Relaxed structures: AlP/Hg0.125Mg0.875S on AlP0.875Sb0.125(110)

Each layer is strained to the substrate's lattice, and an alloy is one quasirandom cell.

Bulk Hg0.125Mg0.875S, strained in its (110) plane (2 Hg, 14 Mg and 16 S atoms), relaxed in r2SCAN+rVV10:
32
Lattice="7.8503 0 0 0 11.102 0 0 0 8.2199" pbc="T T T"
Mg 3.926 0.042 1.03
S 5.886 4.143 1.03
Mg 3.939 5.598 1.03
Mg 7.835 5.598 1.029
S 2.039 9.623 1.028
S 5.796 9.608 1.027
Hg 7.838 0.026 1.063
S 1.963 4.203 1.109
S 3.934 1.349 3.089
Mg 1.98 2.778 3.079
Mg 5.865 2.828 3.087
S 3.931 6.907 3.086
S 7.843 6.922 3.079
Mg 1.968 8.328 3.088
Mg 5.881 8.332 3.085
S 7.837 1.423 3.179
S 1.964 4.225 5.032
S 5.881 4.152 5.14
Mg 3.94 5.599 5.135
Mg 7.829 5.6 5.133
S 1.971 9.669 5.137
S 5.894 9.657 5.133
Mg 0.002 11.087 5.139
Mg 3.939 11.096 5.13
S 7.789 1.366 7.128
S 4.005 1.303 7.181
Mg 5.877 2.834 7.193
Hg 1.993 2.868 7.171
S 3.92 6.896 7.188
S 7.846 6.91 7.192
Mg 1.964 8.33 7.187
Mg 5.877 8.33 7.184

A superlattice of the two layers (32 Al, 4 Hg, 28 Mg, 32 P and 32 S atoms), relaxed in r2SCAN:
128
Lattice="7.8503 0 0 0 11.102 0 0 0 31.7517" pbc="T T T"
P 5.886 4.278 0.942
Al 3.927 0.04 0.967
Al 7.846 0.042 0.976
Al 3.969 5.64 0.995
Al 7.804 5.641 0.99
P 1.961 9.836 0.952
P 5.887 9.827 0.964
P 1.961 4.391 1.099
P 3.928 1.532 2.827
P 7.846 1.534 2.832
Al 1.962 2.883 2.916
Al 5.887 2.912 2.865
P 3.93 7.101 2.857
P 7.844 7.1 2.855
Al 1.962 8.47 2.863
Al 5.887 8.474 2.881
Al 0 0.133 4.763
Al 3.924 0.133 4.764
P 1.963 4.312 4.808
P 5.887 4.308 4.788
Al 3.927 5.681 4.773
Al 7.847 5.681 4.773
P 1.962 9.863 4.789
P 5.887 9.869 4.8
P 0.001 1.539 6.68
P 3.924 1.537 6.687
Al 1.963 2.908 6.718
Al 5.887 2.907 6.704
P -0.001 7.088 6.69
P 3.925 7.089 6.688
Al 1.963 8.46 6.704
Al 5.887 8.46 6.709
Al 0 0.131 8.592
Al 3.925 0.131 8.605
P 1.963 4.315 8.629
P 5.887 4.313 8.623
Al 0 5.686 8.61
Al 3.926 5.686 8.606
P 1.962 9.863 8.624
P 5.888 9.864 8.626
P 0 1.536 10.502
P 3.926 1.532 10.523
Al 1.966 2.905 10.54
Al 5.886 2.906 10.54
P 0 7.089 10.524
P 3.926 7.096 10.514
Al 1.962 8.461 10.547
Al 5.889 8.461 10.547
Al 0 0.107 12.395
Al 3.926 0.136 12.446
Al 0 5.697 12.45
Al 3.926 5.701 12.432
P 1.969 4.329 12.452
P 5.883 4.326 12.457
P 1.967 9.859 12.484
P 5.884 9.859 12.481
P 0.001 1.619 14.21
Al 2.009 2.868 14.312
Al 5.843 2.866 14.321
Al 1.967 8.369 14.346
Al 5.885 8.368 14.341
P 3.925 1.504 14.367
P 0.001 7.062 14.363
P 3.926 7.052 14.352
Hg 0.003 0.153 16.141
S 1.965 4.022 16.318
S 5.888 4.016 16.337
Mg -0.001 5.51 16.324
Mg 3.928 5.517 16.327
S 1.999 9.536 16.339
S 5.856 9.544 16.328
Mg 3.925 11.046 16.336
S 3.929 1.209 18.426
Mg 1.971 2.629 18.368
Mg 5.882 2.644 18.412
S 3.935 6.775 18.41
S 7.847 6.765 18.413
Mg 1.961 8.185 18.391
Mg 5.896 8.195 18.374
S 7.849 1.259 18.503
S 1.974 4.085 20.315
S 5.88 4.004 20.443
S 1.972 9.517 20.439
S 5.886 9.507 20.427
Mg 0.001 10.926 20.449
Mg 7.831 5.443 20.458
Mg 3.949 5.458 20.452
Mg 3.932 10.951 20.451
S 7.787 1.21 22.439
S 4.004 1.146 22.509
Hg 1.992 2.722 22.462
Mg 5.875 2.68 22.495
S 3.925 6.747 22.509
S 7.849 6.757 22.511
Mg 1.966 8.179 22.485
Mg 5.882 8.181 22.479
S 5.886 3.991 24.554
S 1.964 4.055 24.631
Mg 3.943 5.448 24.577
Mg 7.832 5.444 24.572
S 5.8 9.448 24.553
S 2.033 9.46 24.554
Mg 3.922 10.97 24.576
Hg 7.837 10.985 24.608
S 3.928 1.203 26.618
Mg 1.979 2.641 26.61
Mg 5.865 2.669 26.605
S 3.933 6.754 26.643
S 7.838 6.768 26.628
Mg 1.965 8.169 26.613
Mg 5.881 8.186 26.619
S 7.841 1.276 26.735
S 1.964 4.047 28.577
S 1.963 9.525 28.636
S 5.883 9.534 28.64
S 5.881 3.996 28.651
Mg 3.93 5.423 28.681
Mg 7.84 5.419 28.662
Mg 0.003 10.946 28.702
Mg 3.918 10.961 28.662
S 3.959 1.201 30.72
S 7.815 1.206 30.739
Mg 5.886 2.712 30.726
S 3.925 6.803 30.742
S 7.848 6.798 30.732
Mg 1.96 8.289 30.741
Mg 5.887 8.296 30.739
Hg 1.966 2.921 30.92
